Relaxed structures: Fm-3m Rh(100) on I41/a SrWO4(001)

4 cells of Rh(100) on 1 of SrWO4(001), with [01-1] along [100]; the film is strained by +0.7% and +0.7% in the plane and −0.5% along its normal. The learned potential PET-MAD placed the film on the substrate, for up to three pairs of terminations. DFT then relaxed up to 6 Å on each side of the interface, with the rest of the substrate held and the rest of the film rigid, and the same atoms of each slab alone.

The interface (O28Rh28Sr7W7), relaxed in r2SCAN+rVV10:
70
Lattice="5.4062 0 0 0 5.4062 0 0 0 46.08" pbc="T T F"
O 4.549 1.18 6.643
O 0.85 4.234 6.642
W 5.401 0.002 7.643
Sr 2.697 2.704 7.594
O 1.288 0.875 8.561
O 4.111 4.533 8.56
O 4.134 1.89 9.549
O 1.267 3.517 9.55
Sr 2.701 0 10.523
W 5.404 2.703 10.511
O 0.777 1.449 11.51
O 4.627 3.958 11.51
O 3.48 1.431 12.51
O 1.926 3.975 12.51
Sr 0 0 13.498
W 2.703 2.703 13.498
O 1.431 1.926 14.487
O 3.975 3.48 14.487
O 3.975 0.777 15.47
O 1.431 4.629 15.47
W 2.703 0 16.459
Sr 0 2.703 16.459
O 1.926 1.272 17.447
O 3.48 4.134 17.447
O 4.629 1.272 18.431
O 0.777 4.134 18.431
W 0 0 19.419
Sr 2.703 2.703 19.419
O 1.272 0.777 20.408
O 4.134 4.629 20.408
O 4.114 1.922 21.387
O 1.293 3.484 21.387
W 0.001 2.702 22.346
Sr 2.704 5.405 22.415
O 0.753 1.422 23.329
O 4.657 3.981 23.33
O 3.446 1.435 24.488
O 1.965 3.968 24.488
Sr 0.002 5.403 25.306
W 2.704 2.701 25.505
O 1.262 1.851 26.227
O 4.145 3.552 26.232
Rh 1.377 1.375 28.21
Rh 4.05 4.049 28.213
Rh 4.048 1.347 28.296
Rh 1.379 4.075 28.297
Rh 0.01 0.008 30.064
Rh 2.714 0.009 30.061
Rh 0.011 2.711 30.081
Rh 2.713 2.711 30.103
Rh 1.356 1.366 31.966
Rh 4.063 1.351 31.958
Rh 1.364 4.072 31.958
Rh 4.071 4.056 31.966
Rh 0.011 0.008 33.84
Rh 2.714 0.008 33.84
Rh 0.011 2.712 33.84
Rh 2.714 2.712 33.84
Rh 1.363 1.36 35.723
Rh 4.066 1.36 35.723
Rh 1.363 4.063 35.723
Rh 4.066 4.063 35.723
Rh 0.012 0.006 37.605
Rh 2.715 0.006 37.605
Rh 0.012 2.709 37.605
Rh 2.715 2.709 37.605
Rh 1.367 1.357 39.394
Rh 4.07 1.357 39.394
Rh 1.367 4.06 39.394
Rh 4.07 4.06 39.394

The strained slab of Fm-3m Rh(100) alone (Rh28), relaxed in r2SCAN+rVV10:
28
Lattice="5.4062 0 0 0 5.4062 0 0 0 25.6" pbc="T T F"
Rh 1.366 1.355 7.247
Rh 4.069 1.355 7.247
Rh 1.366 4.058 7.247
Rh 4.069 4.058 7.247
Rh 0.011 0.004 9.036
Rh 2.714 0.004 9.036
Rh 0.011 2.707 9.036
Rh 2.714 2.707 9.036
Rh 1.361 1.357 10.918
Rh 4.064 1.357 10.918
Rh 1.361 4.06 10.918
Rh 4.064 4.06 10.918
Rh 0.009 0.006 12.799
Rh 2.712 0.006 12.799
Rh 0.009 2.709 12.799
Rh 2.712 2.709 12.799
Rh 1.362 1.358 14.682
Rh 4.065 1.358 14.682
Rh 1.362 4.061 14.682
Rh 4.065 4.061 14.682
Rh 0.011 0.004 16.565
Rh 2.714 0.004 16.565
Rh 0.011 2.708 16.565
Rh 2.714 2.708 16.565
Rh 1.366 1.355 18.354
Rh 4.069 1.355 18.354
Rh 1.366 4.058 18.354
Rh 4.069 4.058 18.354
